Relaxed structures: R-3m Bi2Te2Se(0001) on Cmcm Ta3N5(001)

5 cells of Bi2Te2Se(0001) on 4 of Ta3N5(001), with [10-10] along [310]; the film is strained by +3.8% and −4.8% in the plane and +1.5% along its normal. The learned potential PET-MAD placed the film on the substrate, for up to three pairs of terminations. DFT then relaxed up to 6 Å on each side of the interface, with the rest of the substrate held and the rest of the film rigid, and the same atoms of each slab alone.

The strained slab of R-3m Bi2Te2Se(0001) alone (30 Bi, 15 Se and 30 Te atoms), relaxed in r2SCAN+rVV10:
75
Lattice="5.811 5.1202 0 -3.874 10.2404 0 0 0 43.2" pbc="T T F"
Te 1.16 4.903 7.517
Te 5.422 5.926 7.518
Te -1.551 7.973 7.518
Te 2.709 8.997 7.517
Te -0.001 12.069 7.518
Bi -0.732 3.239 9.271
Bi 3.529 4.262 9.271
Bi 0.818 7.335 9.272
Bi -1.894 10.406 9.272
Bi 2.367 11.43 9.272
Se 1.656 2.612 11.133
Se -1.055 5.685 11.134
Se 3.207 6.709 11.134
Se 0.494 9.78 11.134
Se 2.043 13.876 11.133
Bi -0.215 0.966 12.99
Bi 1.335 5.062 12.99
Bi -1.377 8.134 12.99
Bi 2.884 9.158 12.99
Bi 0.172 12.23 12.99
Te -0.555 3.398 14.757
Te 3.706 4.422 14.757
Te 0.995 7.494 14.757
Te -1.717 10.566 14.757
Te 2.544 11.59 14.757
Te 1.632 2.593 17.98
Te -1.08 5.665 17.98
Te 3.181 6.689 17.98
Te 0.47 9.761 17.98
Te 2.019 13.858 17.98
Bi -0.262 0.928 19.746
Bi 1.288 5.024 19.746
Bi -1.424 8.096 19.746
Bi 2.837 9.12 19.746
Bi 0.126 12.192 19.746
Se -0.625 3.338 21.602
Se 3.637 4.362 21.602
Se 0.925 7.434 21.602
Se -1.787 10.506 21.602
Se 2.475 11.53 21.602
Bi 1.722 2.673 23.46
Bi -0.99 5.745 23.46
Bi 3.272 6.769 23.46
Bi 0.56 9.841 23.46
Bi 2.109 13.937 23.46
Te -0.168 1.008 25.227
Te 1.382 5.105 25.227
Te -1.33 8.177 25.227
Te 2.932 9.201 25.227
Te 0.22 12.273 25.227
Te -0.693 3.276 28.45
Te 3.569 4.3 28.45
Te 0.857 7.372 28.45
Te -1.855 10.444 28.45
Te 2.407 11.468 28.45
Bi 1.675 2.635 30.216
Bi -1.037 5.707 30.216
Bi 3.225 6.731 30.216
Bi 0.513 9.803 30.216
Bi 2.063 13.899 30.216
Se -0.199 0.985 32.055
Se 1.351 5.081 32.055
Se -1.361 8.153 32.055
Se 2.9 9.177 32.055
Se 0.189 12.249 32.055
Bi -0.523 3.427 33.914
Bi 3.739 4.451 33.914
Bi 1.027 7.523 33.914
Bi -1.685 10.595 33.914
Bi 2.576 11.619 33.914
Te 1.856 2.795 35.678
Te -0.856 5.867 35.678
Te 3.406 6.891 35.678
Te 0.694 9.963 35.678
Te 2.244 14.059 35.678
